Relaxed surfaces of Zr2Mo2C3 (R-3m)

Miller indices refer to the conventional cell with roughly a = 3.2 Å, c = 29.9 Å. A slab's termination, or an adsorbate's site, needn't be the most stable one. Unless it was free, the lattice is the bulk crystal's, which may come from another functional.

A (10-17) slab (15 C, 10 Mo and 10 Zr atoms), relaxed in r2SCAN:
35
Lattice="3.1899 0 0 -1.595 12.0004 0 0 0 24.7744" pbc="T T F"
C 1.595 3.033 7.588
Zr 0.001 1.38 7.691
Zr 0 4.668 7.716
C 0 11.643 7.711
C 1.595 6.512 7.75
Mo 1.597 10.355 8.001
Mo -0.002 7.826 8.109
C 0 4.562 9.946
C 0.001 1.236 9.975
Zr 1.595 2.914 9.958
Mo 0.002 11.849 9.965
Zr 1.594 6.175 10.125
C -0.001 7.904 10.112
Mo 1.594 9.347 10.315
Mo 0.002 1.317 12.165
C 1.595 2.691 12.285
Zr 0 4.411 12.318
C 1.595 6.065 12.387
Zr 0 7.719 12.457
C 1.595 9.439 12.49
Mo -0.002 10.812 12.609
Mo 1.596 2.783 14.459
Zr 1.596 5.954 14.649
C 0.001 4.226 14.663
Mo -0.002 0.28 14.809
C 0 7.568 14.828
Zr 1.595 9.216 14.816
C -0.001 10.894 14.799
Mo 0.002 4.304 16.666
Mo 1.593 1.775 16.773
C 1.595 5.617 17.024
C 0 0.487 17.063
Zr 0 7.461 17.058
Zr -0.001 10.75 17.083
C 1.595 9.097 17.186

A (1 0 -1 10) slab (15 C, 10 Mo and 10 Zr atoms), relaxed in r2SCAN:
35
Lattice="3.1899 0 0 0 13.6841 0 0 0 24.3571" pbc="T T F"
C 1.595 1.559 7.548
Mo 0 2.869 7.696
Zr 0 13.396 7.828
C 1.595 11.76 7.954
Zr 0 10.145 8.319
C 1.595 8.416 8.635
Mo 0 7.172 9.08
C 0 3.343 9.633
Mo 1.595 4.825 9.66
Zr 1.595 1.601 9.933
C 0 13.656 10.035
Zr 1.595 12.03 10.324
C 0 10.371 10.576
Mo 1.595 9.005 10.82
Mo 0 6.605 11.608
C 1.595 5.173 11.68
Zr 0 3.498 11.967
C 1.595 1.859 12.179
Zr 0 0.22 12.391
Mo 0 10.797 12.75
C 1.595 12.229 12.677
Mo 1.595 8.397 13.538
C 0 7.031 13.781
Zr 1.595 5.372 14.033
C 0 3.746 14.322
Zr 1.595 2.117 14.424
C 0 0.375 14.724
Mo 1.595 12.578 14.697
Mo 0 10.23 15.277
C 1.595 8.986 15.722
Zr 0 7.258 16.038
C 1.595 5.642 16.403
Zr 0 4.006 16.529
Mo 0 0.849 16.661
C 1.595 2.159 16.809
